Relaxed structures from a DFT study of the aqueous cleavage of the Ge-O bond of Ge(OH)3-OSi(OH)3 (a cluster model of SiGe's oxide) by acid hydrolysis with H3O⁺; 3 further explicit waters

They can include metastable forms and fragments. Learned potentials proposed many of the starting structures.

The reactants' complex (1 Ge, 15 H, 11 O and 1 Si atoms, charge +1, singlet), relaxed in B3LYP-D4 in a continuum of water:
28
pbc="F F F"
O -0.601 -1.071 2.285
Si -0.78 -1.716 0.802
O 0.683 -1.986 0.12
O -1.506 -3.17 0.947
O -1.677 -0.744 -0.163
Ge -1.566 0.772 -1.041
O -2.054 2.031 0.114
O 0.117 1.113 -1.52
O -2.657 0.577 -2.414
O 2.806 -0.555 1.074
O 1.64 1.63 0.561
O -0.33 1.671 2.24
O 1.085 -1.245 -2.462
H -0.485 -0.094 2.364
H 0.806 -1.814 -0.848
H -2.35 -3.23 1.42
H -2.096 2.922 -0.272
H 0.523 0.327 -1.974
H -2.633 1.332 -3.026
H 2.116 -1.19 0.759
H 3.592 -0.727 0.532
H 2.173 0.756 0.758
H 0.939 1.715 1.295
H 1.11 1.466 -0.285
H -1.054 1.96 1.636
H -0.36 2.248 3.02
H 0.552 -1.666 -3.156
H 2.005 -1.311 -2.766

The products' complex (1 Ge, 15 H, 11 O and 1 Si atoms, charge +1, singlet), relaxed in B3LYP-D4 in a continuum of water:
28
pbc="F F F"
O -0.763 0.759 -2.398
Si 0.04 1.879 -1.489
O -0.083 3.382 -2.112
O 1.642 1.617 -1.429
O -0.689 1.705 -0.036
Ge -1.584 -1.833 0.222
O -0.477 -1.711 -1.164
O -0.494 -2.305 1.562
O -2.447 -0.321 0.505
O 2.105 -0.973 -0.642
O -2.739 -3.167 0.105
O 1.595 -0.802 1.856
O 0.802 1.664 2.226
H -0.642 0.763 -3.36
H -0.954 3.804 -2.167
H 1.935 0.707 -1.183
H -0.677 -0.919 -1.721
H 0.762 -1.384 1.859
H -1.865 0.46 0.321
H 2.828 -1.536 -0.961
H 1.256 -1.411 -0.903
H -0.964 -2.603 2.36
H 0.289 1.799 3.041
H -3.49 -2.967 -0.478
H 1.306 0.152 2.038
H 1.921 -0.846 0.883
H -0.148 1.784 0.79
H 1.535 2.302 2.273

An intermediate (1 Ge, 15 H, 11 O and 1 Si atoms, charge +1, singlet), relaxed in B3LYP-D4 in a continuum of water:
28
pbc="F F F"
O -2.261 1.607 -0.37
Si -0.734 1.462 -0.991
O -0.526 2.319 -2.357
O 0.38 2.085 0.034
O -0.547 -0.128 -1.207
Ge 0.137 -1.611 -0.492
O 1.049 -1.466 1.052
O 0.18 -3.052 -1.54
O 1.944 -1.201 -1.42
O 2.895 1.144 -0.791
O -2.355 -0.11 1.706
O -1.468 -2.016 0.392
O 0.026 0.691 2.389
H -2.636 2.493 -0.243
H -1.042 2.101 -3.148
H 0.335 1.752 0.963
H 2.007 -1.383 0.921
H -0.638 -3.565 -1.44
H 1.912 -1.273 -2.389
H 3.524 1.086 -0.055
H 2.104 1.6 -0.425
H 2.35 -0.296 -1.201
H -2.026 -0.986 1.173
H -1.514 0.229 2.159
H -1.411 -2.826 0.923
H -2.545 0.566 0.996
H 0.348 0.893 3.281
H 0.51 -0.115 2.078

An intermediate (1 Ge, 15 H, 11 O and 1 Si atoms, charge +1, singlet), relaxed in B3LYP-D4 in a continuum of water:
28
pbc="F F F"
O 1.555 1.74 1.969
Si 1.305 2.452 0.533
O -0.164 3.076 0.283
O 2.341 3.68 0.303
O 1.576 1.22 -0.6
Ge 1.008 -0.861 -0.554
O 2.676 -1.271 -0.951
O -0.181 -0.355 -1.782
O 0.619 -0.644 1.159
O 0.485 -2.729 -0.701
O -2.068 -0.688 1.358
O -2.011 1.292 -0.521
O -1.835 -3.111 0.163
H -2.481 -3.227 -0.552
H -0.902 2.472 -0.001
H 3.274 3.565 0.542
H 3.256 -0.491 -0.929
H -0.575 -1.115 -2.243
H -0.363 -0.695 1.331
H 1.096 -3.356 -0.275
H -0.491 -2.934 -0.353
H 1.256 0.799 1.976
H -2.543 -0.503 2.182
H -2.237 0.075 0.752
H -2.766 1.614 -1.037
H -1.472 0.737 -1.131
H 1.704 1.507 -1.523
H -2.062 -2.251 0.601
